Relaxed structures: MgCu2In2S5

Films of MgCu2In2S5 with (010) faces were cut to different thicknesses. Each has the bulk's composition, and bare surfaces. Indices refer to the conventional cell of the ordered crystal (Cm). The in-plane lattice was held at the bulk's, and all atoms relaxed.

MgCu2In2S5 (Cm), relaxed in PBEsol (GPAW):
{"group": "Cm", "cell": {"a": 20.383, "b": 3.931, "c": 5.481, "beta": 105.51}, "sites": [["Cu", "2a", 0.0002, 0, 0.0023], ["Cu", "2a", 0.1958, 0, 0.2016], ["In", "2a", 0.0966, 0.5, 0.6078], ["In", "2a", 0.2976, 0.5, 0.8185], ["Mg", "2a", 0.4042, 0, 0.417], ["S", "2a", 0.0983, 0, 0.331], ["S", "2a", 0.1976, 0.5, 0.989], ["S", "2a", 0.2939, 0, 0.5329], ["S", "2a", 0.4049, 0.5, 0.1552], ["S", "2a", 0.4991, 0, 0.7888]]}

The (010) surface of MgCu2In2S5 (Cm), 3.9 Å film, relaxed in r2SCAN (VASP):
20
Lattice="19.7399 0.003 0 -0.0076 5.5076 0 0 0 14.9645" pbc="T T F"
S 0.026 4.061 5.754
S 15.803 4.071 5.936
S 4.167 3.918 6.472
In 17.866 2.985 6.754
S 7.928 3.811 6.834
S 11.654 3.93 6.776
Mg 1.907 3.204 6.928
In 13.924 3.211 7.216
Cu 19.696 0.164 7.296
Cu 15.79 0.161 7.492
Cu 5.916 2.914 7.472
In 4.058 0.456 7.749
Cu 9.822 2.917 7.668
Mg 11.781 0.451 8.037
S 17.801 1.059 8.13
In 8 0.229 8.21
S 1.788 1.175 8.189
S 14.041 1.165 8.492
S 5.937 1.316 9.029
S 9.899 1.308 9.21

The (010) surface of MgCu2In2S5 (Cm), 3.9 Å film, relaxed in PBEsol (GPAW):
20
Lattice="19.6403 0.0005 0 -0.0082 5.481 0 0 0 14.9645" pbc="T T F"
S 0.03 4.034 5.717
S 15.738 4.046 5.899
S 4.165 3.916 6.469
In 17.785 2.962 6.743
S 11.579 3.894 6.784
S 7.877 3.766 6.863
Mg 1.897 3.222 6.962
In 13.871 3.235 7.23
Cu 19.594 0.146 7.266
Cu 15.675 0.138 7.467
Cu 5.851 2.878 7.497
In 4.055 0.494 7.734
Cu 9.769 2.887 7.699
Mg 11.721 0.482 8.003
S 17.701 1.026 8.102
In 7.969 0.221 8.221
S 1.763 1.153 8.18
S 13.989 1.176 8.495
S 5.922 1.305 9.066
S 9.854 1.294 9.248

The (010) surface of MgCu2In2S5 (Cm), 5.9 Å film, relaxed in r2SCAN (VASP):
30
Lattice="19.7399 0.003 0 -0.0076 5.5076 0 0 0 16.9289" pbc="T T F"
S 11.728 4.138 6.337
S 0.027 4.2 6.363
S 4.011 4.154 6.36
S 7.918 4.155 6.386
S 15.868 4.205 6.38
In 17.867 2.743 6.648
Mg 2.039 2.944 6.778
In 13.769 2.992 6.755
Cu 5.988 3.243 6.953
Cu 9.81 3.208 6.999
S 17.796 1.044 8.464
S 13.952 1.139 8.464
S 1.847 1.215 8.464
S 9.899 1.498 8.464
S 5.95 1.564 8.464
Cu 0.054 5.121 8.464
Cu 15.853 5.199 8.464
In 4.071 5.44 8.464
Mg 11.665 5.404 8.464
In 7.908 5.469 8.464
Cu 9.81 3.208 9.93
Cu 5.988 3.243 9.975
Mg 2.039 2.944 10.151
In 13.769 2.992 10.174
In 17.867 2.743 10.281
S 7.918 4.155 10.542
S 15.868 4.205 10.549
S 11.728 4.138 10.591
S 0.027 4.2 10.566
S 4.011 4.154 10.569

The (010) surface of MgCu2In2S5 (Cm), 5.9 Å film, relaxed in PBEsol (GPAW):
30
Lattice="19.6403 0.0005 0 -0.0082 5.481 0 0 0 16.9289" pbc="T T F"
S 3.999 4.141 6.35
S 11.661 4.12 6.321
S 7.876 4.135 6.375
S 0.023 4.191 6.359
S 15.808 4.196 6.375
In 17.779 2.731 6.694
Mg 2.031 2.92 6.797
In 13.707 3.017 6.826
Cu 5.954 3.237 6.974
Cu 9.768 3.207 7.009
S 17.721 0.992 8.464
S 13.895 1.102 8.464
S 1.818 1.167 8.464
S 9.821 1.504 8.464
S 5.921 1.561 8.464
Cu 0.042 5.063 8.464
Cu 15.767 5.153 8.464
In 4.053 5.402 8.464
In 7.855 5.423 8.464
Mg 11.58 5.365 8.464
Cu 9.768 3.207 9.92
Cu 5.954 3.237 9.955
Mg 2.031 2.92 10.132
In 13.707 3.017 10.103
In 17.779 2.731 10.235
S 3.999 4.141 10.579
S 7.876 4.135 10.554
S 11.661 4.12 10.608
S 0.023 4.191 10.57
S 15.808 4.196 10.554

The (010) surface of MgCu2In2S5 (Cm), 7.9 Å film, relaxed in r2SCAN (VASP):
40
Lattice="19.7399 0.003 0 -0.0076 5.5076 0 0 0 18.8934" pbc="T T F"
S 0.057 4.322 6.156
S 7.949 3.943 6.313
S 4.074 4.011 6.332
S 15.824 4.327 6.252
S 11.714 4.093 6.38
Mg 1.956 3.052 6.84
Cu 6.025 3.093 7.033
In 13.825 3.147 6.966
Cu 9.859 3.077 7.094
In 17.873 3.285 7.117
Cu 19.687 5.339 8.246
In 7.94 5.372 8.229
In 4.031 5.479 8.246
Cu 15.848 5.426 8.318
S 17.784 1.25 8.44
Mg 11.704 5.448 8.393
S 13.894 1.232 8.505
S 1.894 1.264 8.452
S 9.842 1.431 8.647
S 5.988 1.452 8.588
S 19.708 4.186 10.246
S 15.855 4.207 10.305
S 4.02 3.984 10.388
S 11.76 4.019 10.441
Mg 1.838 2.692 10.5
S 7.91 4.002 10.454
Cu 9.821 2.583 10.648
Cu 5.982 2.671 10.576
In 13.905 2.727 10.647
In 17.814 2.62 10.664
Cu 19.732 0.325 11.8
In 8.007 0.53 11.777
Cu 15.899 0.341 11.86
In 3.958 0.391 11.927
Mg 11.83 0.299 12.053
S 1.848 1.338 12.513
S 17.823 1.191 12.581
S 13.948 1.259 12.562
S 5.958 1.572 12.641
S 9.931 1.57 12.738

The (010) surface of MgCu2In2S5 (Cm), 7.9 Å film, relaxed in PBEsol (GPAW):
40
Lattice="19.6403 0.0005 0 -0.0082 5.481 0 0 0 18.8934" pbc="T T F"
S 0.046 4.321 6.15
S 15.748 4.318 6.242
S 7.91 3.917 6.317
S 4.057 4 6.343
S 11.65 4.051 6.366
Mg 1.932 3.055 6.897
In 13.767 3.146 7.007
Cu 5.986 3.094 7.053
Cu 9.811 3.064 7.114
In 17.779 3.298 7.167
Cu 19.595 5.314 8.235
In 7.892 5.322 8.253
In 4.019 5.447 8.273
Cu 15.777 5.377 8.307
S 17.701 1.224 8.435
Mg 11.633 5.413 8.377
S 1.872 1.229 8.477
S 13.843 1.202 8.506
S 5.968 1.458 8.597
S 9.775 1.432 8.664
S 19.591 4.173 10.23
S 15.784 4.198 10.296
S 4.019 3.943 10.388
S 11.688 3.97 10.417
Mg 1.817 2.672 10.516
S 7.877 3.964 10.458
Cu 5.961 2.636 10.586
In 17.716 2.582 10.64
In 13.843 2.706 10.621
Cu 9.779 2.573 10.658
In 7.963 0.557 11.727
Cu 19.635 0.323 11.779
Cu 15.811 0.354 11.841
In 3.951 0.405 11.886
Mg 11.756 0.314 11.997
S 1.834 1.31 12.527
S 17.735 1.177 12.576
S 13.881 1.26 12.551
S 5.932 1.577 12.651
S 9.87 1.581 12.743
